Relaxed structures: P4/mmm TiAlN2(001) [rock salt (100)] on P4/mbm Mo3B2(201)

6 cells of TiAlN2(001) on 1 of Mo3B2(201), with [100] along [010]; the film is strained by +2.8% and −0.9% in the plane and −0.4% along its normal. The learned potential PET-MAD placed the film on the substrate, for up to three pairs of terminations. DFT then relaxed up to 6 Å on each side of the interface, with the rest of the substrate held and the rest of the film rigid, and the same atoms of each slab alone.

The interface (18 Al, 24 B, 36 Mo, 36 N and 18 Ti atoms), relaxed in r2SCAN+rVV10:
132
Lattice="6.0104 0 0 0 8.6958 0 0 0 38.4" pbc="T T F"
B 2.283 2.284 7.146
B 0.72 6.631 7.145
Mo 1.154 0.248 7.394
Mo 1.85 4.597 7.393
Mo 0.029 2.68 7.573
Mo 2.972 7.031 7.572
B 3.685 3.175 7.775
B 5.325 7.523 7.777
Mo 3.976 0.858 7.933
Mo 5.038 5.202 7.934
B 0.651 4.301 9.258
B 2.353 8.648 9.261
Mo 1.946 2.305 9.431
Mo 1.058 6.653 9.431
Mo 0.004 0.41 9.662
Mo 3 4.758 9.663
Mo 4.966 2.908 10.024
Mo 4.051 7.253 10.024
B 3.686 0.885 10.183
B 5.328 5.232 10.184
B 0.66 2.007 11.386
B 2.345 6.355 11.386
Mo 1.03 4.338 11.558
Mo 1.976 8.684 11.557
Mo 3.004 2.477 11.886
Mo 0 6.823 11.886
Mo 4.972 0.611 12.213
Mo 4.043 4.959 12.213
B 5.334 2.932 12.366
B 3.682 7.28 12.366
B 2.329 4.074 13.56
B 0.677 8.422 13.56
Mo 1.038 2.046 13.713
Mo 1.967 6.394 13.713
Mo 0.001 4.54 14.018
Mo 3.008 0.173 14.065
Mo 4.048 2.659 14.344
Mo 4.967 7.025 14.386
B 3.659 5.014 14.513
B 5.333 0.638 14.554
B 2.331 1.755 15.693
B 0.653 6.157 15.79
Mo 1.952 4.099 15.862
Mo 1.032 8.449 15.931
Mo 5.999 2.242 16.209
Mo 2.972 6.618 16.253
Mo 4.943 4.76 16.427
Mo 4.074 0.327 16.57
B 3.665 2.705 16.585
B 5.337 7.119 16.77
Mo 2.063 1.832 17.916
B 0.676 3.832 17.886
Mo 0.972 6.188 18.093
B 2.335 8.185 18.089
Mo 2.956 4.321 18.315
Mo 4.809 2.524 18.459
B 5.301 4.722 18.579
Mo 0.112 0.149 18.662
Mo 4.041 6.736 18.701
B 3.834 0.479 19.386
Ti 2.169 2.03 20.57
Ti 2.118 7.732 20.552
Ti 5.135 4.791 20.718
Ti 2.115 4.874 20.773
Ti 5.215 7.67 20.844
N 0.67 0.476 20.896
N 3.608 0.499 20.948
Ti 5.237 1.923 20.878
N 3.66 6.307 20.925
N 3.656 3.391 20.984
N 0.683 3.389 21.075
N 0.682 6.279 21.053
Al 0.7 0.474 22.912
Al 3.612 0.488 22.912
Al 3.651 3.387 22.941
Al 3.662 6.296 22.91
N 2.162 1.916 23.013
N 5.147 1.915 23.011
Al 0.683 3.384 22.974
N 2.205 4.846 23.015
N 5.161 4.841 23.014
Al 0.684 6.274 22.97
N 2.167 7.745 22.981
N 5.154 7.749 23.002
N 0.661 0.484 25.088
N 3.661 0.485 25.096
Ti 2.165 1.926 25.066
Ti 5.161 1.923 25.055
N 0.661 3.385 25.073
N 3.664 3.381 25.089
Ti 2.177 4.84 25.066
Ti 5.155 4.837 25.053
N 0.661 6.285 25.075
N 3.664 6.288 25.094
Ti 2.167 7.738 25.066
Ti 5.16 7.738 25.05
Al 0.659 0.486 27.146
Al 3.665 0.486 27.146
N 2.162 1.935 27.146
N 5.167 1.935 27.146
Al 0.659 3.385 27.146
Al 3.665 3.385 27.146
N 2.162 4.834 27.146
N 5.167 4.834 27.146
Al 0.659 6.283 27.146
Al 3.665 6.283 27.146
N 2.162 7.733 27.146
N 5.167 7.733 27.146
N 0.658 0.486 29.208
N 3.664 0.486 29.208
Ti 2.161 1.936 29.216
Ti 5.167 1.936 29.216
N 0.658 3.385 29.208
N 3.664 3.385 29.208
Ti 2.161 4.834 29.216
Ti 5.167 4.834 29.216
N 0.658 6.283 29.208
N 3.664 6.283 29.208
Ti 2.161 7.733 29.216
Ti 5.167 7.733 29.216
Al 0.66 0.488 31.27
Al 3.665 0.488 31.27
Al 0.66 3.387 31.27
Al 3.665 3.387 31.27
Al 0.66 6.285 31.27
Al 3.665 6.285 31.27
N 2.157 1.936 31.357
N 5.162 1.936 31.357
N 2.157 4.835 31.357
N 5.162 4.835 31.357
N 2.157 7.733 31.357
N 5.162 7.733 31.357

The strained slab of P4/mmm TiAlN2(001) [rock salt (100)] alone (18 Al, 36 N and 18 Ti atoms), relaxed in r2SCAN+rVV10:
72
Lattice="6.0104 0 0 0 8.6958 0 0 0 24" pbc="T T F"
N 0.626 0.476 6.778
N 3.632 0.476 6.778
Ti 2.129 1.925 6.819
Ti 5.134 1.924 6.819
N 0.626 3.374 6.778
N 3.632 3.374 6.778
Ti 2.129 4.823 6.819
Ti 5.134 4.823 6.819
N 0.626 6.273 6.778
N 3.632 6.273 6.778
Ti 2.129 7.722 6.819
Ti 5.134 7.721 6.819
Al 0.627 0.476 8.836
Al 3.633 0.476 8.836
N 2.129 1.924 8.824
N 5.134 1.925 8.824
Al 0.627 3.374 8.836
Al 3.632 3.374 8.836
N 2.13 4.823 8.824
N 5.134 4.823 8.824
Al 0.627 6.272 8.836
Al 3.632 6.273 8.836
N 2.129 7.723 8.824
N 5.134 7.721 8.824
N 0.627 0.476 10.903
N 3.632 0.475 10.903
Ti 2.13 1.925 10.907
Ti 5.135 1.925 10.907
N 0.627 3.374 10.903
N 3.632 3.374 10.903
Ti 2.13 4.823 10.907
Ti 5.135 4.823 10.907
N 0.627 6.273 10.903
N 3.632 6.273 10.903
Ti 2.13 7.722 10.907
Ti 5.135 7.722 10.907
Al 0.627 0.475 12.981
Al 3.633 0.475 12.981
N 2.13 1.925 12.981
N 5.135 1.925 12.981
Al 0.627 3.374 12.981
Al 3.633 3.374 12.981
N 2.13 4.823 12.981
N 5.135 4.823 12.981
Al 0.627 6.272 12.981
Al 3.633 6.272 12.981
N 2.13 7.722 12.981
N 5.135 7.722 12.981
N 0.626 0.475 15.043
N 3.632 0.475 15.043
N 0.626 3.374 15.043
N 3.632 3.374 15.043
N 0.626 6.272 15.043
N 3.632 6.272 15.043
Ti 2.129 1.925 15.051
Ti 5.135 1.925 15.051
Ti 2.129 4.823 15.051
Ti 5.135 4.823 15.051
Ti 2.129 7.722 15.051
Ti 5.135 7.722 15.051
Al 0.628 0.477 17.105
Al 3.633 0.477 17.105
Al 0.628 3.376 17.105
Al 3.633 3.376 17.105
Al 0.628 6.274 17.105
Al 3.633 6.274 17.105
N 2.125 1.925 17.192
N 5.13 1.925 17.192
N 2.125 4.824 17.192
N 5.13 4.824 17.192
N 2.125 7.722 17.192
N 5.13 7.722 17.192

The interface (18 Al, 24 B, 36 Mo, 36 N and 18 Ti atoms), relaxed in r2SCAN+rVV10:
132
Lattice="6.0104 0 0 0 8.6958 0 0 0 38.4" pbc="T T F"
B 2.283 2.284 7.219
B 0.72 6.631 7.218
Mo 1.154 0.248 7.467
Mo 1.85 4.597 7.466
Mo 0.029 2.68 7.647
Mo 2.972 7.031 7.645
B 3.685 3.175 7.848
B 5.325 7.523 7.851
Mo 3.976 0.858 8.006
Mo 5.038 5.202 8.007
B 0.651 4.301 9.332
B 2.353 8.648 9.334
Mo 1.946 2.305 9.504
Mo 1.058 6.653 9.504
Mo 0.004 0.41 9.735
Mo 3 4.758 9.736
Mo 4.966 2.908 10.097
Mo 4.051 7.253 10.098
B 3.686 0.885 10.256
B 5.328 5.232 10.257
B 0.66 2.007 11.459
B 2.345 6.355 11.46
Mo 1.03 4.338 11.631
Mo 1.976 8.684 11.63
Mo 3.004 2.477 11.96
Mo 0 6.823 11.959
Mo 4.972 0.611 12.286
Mo 4.043 4.959 12.286
B 5.334 2.932 12.439
B 3.682 7.28 12.439
B 2.329 4.074 13.633
B 0.677 8.422 13.633
Mo 1.038 2.046 13.786
Mo 1.967 6.394 13.786
Mo 3.005 0.173 14.125
Mo 0 4.542 14.093
Mo 4.04 2.667 14.418
Mo 4.96 7.004 14.446
B 5.331 0.633 14.617
B 3.651 5.007 14.599
B 2.328 1.76 15.752
B 0.66 6.139 15.851
Mo 1.943 4.09 15.958
Mo 1.023 8.435 16.018
Mo 5.99 2.255 16.26
Mo 2.978 6.6 16.367
Mo 4.917 4.741 16.53
Mo 4.059 0.332 16.572
B 3.646 2.697 16.675
B 5.347 7.098 16.808
Mo 2.029 1.792 17.959
B 0.679 3.813 18.011
Mo 0.984 6.126 18.148
B 2.329 8.187 18.25
Mo 4.886 2.418 18.486
Mo 2.989 4.254 18.488
Mo 5.995 0.06 18.651
B 5.298 4.683 18.692
Mo 4.093 6.749 18.705
B 3.63 0.443 19.303
Al 1.996 1.966 20.565
Al 2.04 7.606 20.665
Al 1.822 4.71 20.82
Al 4.957 4.665 20.824
N 0.503 0.287 20.933
N 3.387 0.461 20.9
N 3.398 3.414 20.904
N 3.65 6.324 20.944
Al 5.15 1.744 20.988
N 0.642 6.187 21.029
Al 5.212 7.512 21.019
N 0.498 3.252 21.074
Ti 3.449 0.398 22.922
Ti 3.457 3.293 22.946
Ti 3.509 6.195 22.934
Ti 0.584 0.373 23.003
N 5.005 1.819 23.006
Ti 0.519 3.271 23.024
N 5.013 4.732 23.046
Ti 0.577 6.171 23.046
N 2.01 1.837 23.133
N 2.012 4.736 23.093
N 2.034 7.628 23.114
N 5.041 7.635 23.058
N 0.504 0.382 25.115
N 3.532 0.386 25.101
Al 2.02 1.832 25.118
Al 5.004 1.823 25.077
N 0.495 3.279 25.138
N 3.52 3.283 25.107
Al 2.028 4.731 25.114
Al 5.003 4.728 25.086
N 0.517 6.178 25.133
N 3.531 6.181 25.111
Al 2.042 7.631 25.117
Al 5.017 7.636 25.076
Ti 0.515 0.383 27.198
Ti 3.52 0.383 27.198
N 2.017 1.833 27.198
N 5.023 1.833 27.198
Ti 0.515 3.282 27.198
Ti 3.52 3.282 27.198
N 2.017 4.731 27.198
N 5.023 4.731 27.198
Ti 0.515 6.181 27.198
Ti 3.52 6.181 27.198
N 2.017 7.63 27.198
N 5.023 7.63 27.198
N 0.513 0.384 29.264
N 3.518 0.384 29.264
Al 2.019 1.833 29.265
Al 5.024 1.833 29.265
N 0.513 3.282 29.264
N 3.518 3.282 29.264
Al 2.019 4.731 29.265
Al 5.024 4.731 29.265
N 0.513 6.181 29.264
N 3.518 6.181 29.264
Al 2.019 7.63 29.265
Al 5.024 7.63 29.265
Ti 0.51 0.382 31.259
Ti 3.515 0.382 31.259
N 2.013 1.832 31.302
N 5.018 1.832 31.302
Ti 0.51 3.28 31.259
Ti 3.515 3.28 31.259
N 2.013 4.731 31.302
N 5.018 4.731 31.302
Ti 0.51 6.179 31.259
Ti 3.515 6.179 31.259
N 2.013 7.629 31.302
N 5.018 7.629 31.302

The strained slab of P4/mmm TiAlN2(001) [rock salt (100)] alone (18 Al, 36 N and 18 Ti atoms), relaxed in r2SCAN+rVV10:
72
Lattice="6.0104 0 0 0 8.6958 0 0 0 24" pbc="T T F"
N 0.45 0.321 6.773
N 3.455 0.321 6.773
N 0.45 3.219 6.773
N 3.455 3.219 6.773
N 0.45 6.118 6.773
N 3.455 6.118 6.773
Al 1.953 1.77 6.885
Al 4.958 1.77 6.885
Al 1.953 4.669 6.885
Al 4.958 4.669 6.885
Al 1.953 7.567 6.885
Al 4.958 7.567 6.885
Ti 0.45 0.321 8.921
Ti 3.455 0.321 8.921
N 1.952 1.77 8.92
N 4.958 1.77 8.92
Ti 0.45 3.219 8.921
Ti 3.455 3.219 8.921
N 1.952 4.668 8.92
N 4.958 4.668 8.92
Ti 0.45 6.118 8.921
Ti 3.455 6.118 8.921
N 1.952 7.567 8.92
N 4.958 7.567 8.92
N 0.45 0.321 11.007
N 3.455 0.321 11.007
Al 1.953 1.77 11.005
Al 4.958 1.77 11.005
N 0.45 3.219 11.007
N 3.455 3.219 11.007
Al 1.953 4.668 11.005
Al 4.958 4.668 11.005
N 0.45 6.118 11.007
N 3.455 6.118 11.007
Al 1.953 7.567 11.005
Al 4.958 7.567 11.005
Ti 0.45 0.321 13.086
Ti 3.455 0.321 13.086
N 1.953 1.77 13.086
N 4.958 1.77 13.086
Ti 0.45 3.219 13.086
Ti 3.455 3.219 13.086
N 1.953 4.668 13.086
N 4.958 4.668 13.086
Ti 0.45 6.118 13.086
Ti 3.455 6.118 13.086
N 1.953 7.567 13.086
N 4.958 7.567 13.086
N 0.449 0.321 15.152
N 3.454 0.321 15.152
Al 1.954 1.77 15.153
Al 4.96 1.77 15.153
N 0.449 3.219 15.152
N 3.454 3.219 15.152
Al 1.954 4.668 15.153
Al 4.96 4.668 15.153
N 0.449 6.118 15.152
N 3.454 6.118 15.152
Al 1.954 7.567 15.153
Al 4.96 7.567 15.153
Ti 0.445 0.319 17.146
Ti 3.45 0.319 17.146
Ti 0.445 3.217 17.146
Ti 3.45 3.217 17.146
Ti 0.445 6.116 17.146
Ti 3.45 6.116 17.146
N 1.948 1.769 17.19
N 4.954 1.769 17.19
N 1.948 4.668 17.19
N 4.954 4.668 17.19
N 1.948 7.566 17.19
N 4.954 7.566 17.19
